Relaxed structures: Pnma NdBO3(011) on P63/mmc MoS2(0001)

1 cell of NdBO3(011) on 6 of MoS2(0001), with [100] along [1-100]; the film is strained by +0.1% and −3.5% in the plane and +1.2% along its normal. The learned potential PET-MAD placed the film on the substrate, for up to three pairs of terminations. DFT then relaxed up to 6 Å on each side of the interface, with the rest of the substrate held and the rest of the film rigid, and the same atoms of each slab alone.

The strained slab of Pnma NdBO3(011) alone (20 B, 20 Nd and 60 O atoms), relaxed in r2SCAN+rVV10:
100
Lattice="0 5.4989 0 -9.5243 0 0 0 0 33.6" pbc="T T F"
O -4.906 2.589 6.759
O -0.142 3.944 6.77
Nd -7.314 3.236 6.965
Nd -2.547 3.299 6.961
O -8.521 1.341 7.511
O -1.444 1.342 7.471
O -6.206 5.193 7.458
O -3.756 5.194 7.489
B -0.231 1.37 8.092
B -4.91 2.436 8.111
B -0.15 4.101 8.123
B -4.989 5.174 8.073
O -6.093 2.429 8.822
O -1.336 4.116 8.829
O -3.747 2.485 8.855
O -8.513 4.051 8.87
O -0.255 1.368 9.492
O -5.007 5.189 9.474
Nd -7.388 0.539 9.593
Nd -2.631 0.495 9.594
Nd -0.319 3.203 11.044
Nd -5.077 3.335 11.016
O -7.416 2.417 11.139
O -2.669 4.078 11.15
O -4.017 1.337 11.71
O -8.767 5.249 11.709
O -1.659 1.28 11.796
O -6.402 5.134 11.774
B -2.866 1.396 12.434
B -7.602 5.191 12.422
B -7.435 2.438 12.512
B -2.699 4.14 12.524
O -6.288 2.484 13.235
O -8.643 2.55 13.152
O -3.898 4.204 13.174
O -1.561 3.99 13.256
O -2.897 1.415 13.81
O -7.63 5.259 13.797
Nd -5.238 0.501 13.939
Nd -0.484 0.581 13.91
Nd -7.734 3.335 15.334
Nd -2.966 3.255 15.36
O -0.55 2.42 15.463
O -5.343 4.073 15.474
O -6.683 1.351 16.035
O -1.885 5.339 16.013
O -4.328 1.28 16.122
O -9.072 5.134 16.1
B -0.748 5.191 16.748
B -5.536 1.396 16.76
B -0.581 2.438 16.838
B -5.368 4.14 16.85
O -1.788 2.55 17.478
O -6.567 4.204 17.5
O -8.957 2.484 17.561
O -4.23 3.99 17.582
O -5.567 1.415 18.136
O -0.775 5.259 18.123
Nd -3.153 0.581 18.237
Nd -7.907 0.501 18.265
Nd -5.635 3.255 19.687
Nd -0.879 3.335 19.66
O -3.22 2.42 19.789
O -8.013 4.073 19.8
O -4.555 5.339 20.339
O -6.998 1.28 20.448
O -9.353 1.351 20.362
O -2.217 5.134 20.426
B -8.206 1.396 21.087
B -3.417 5.191 21.074
B -3.25 2.438 21.164
B -8.038 4.14 21.176
O -4.457 2.55 21.804
O -9.237 4.204 21.826
O -2.102 2.484 21.887
O -6.9 3.99 21.908
O -8.223 1.395 22.464
O -3.45 5.247 22.451
Nd -5.805 0.609 22.615
Nd -1.038 0.494 22.653
Nd -8.252 3.283 24.084
Nd -3.487 3.314 24.082
O -5.863 2.47 24.22
O -1.111 4.096 24.238
O -2.349 1.32 24.878
O -9.52 1.36 24.915
O -4.755 5.234 24.895
O -7.107 5.281 24.851
B -1.184 1.373 25.616
B -5.879 2.446 25.627
B -1.123 4.14 25.645
B -5.946 5.224 25.591
O -7.107 2.473 26.219
O -4.667 2.466 26.247
O -2.351 4.126 26.238
O -9.434 4.134 26.262
Nd -8.309 0.578 26.848
Nd -3.552 0.519 26.85
O -5.956 5.345 26.95
O -1.191 1.249 26.973
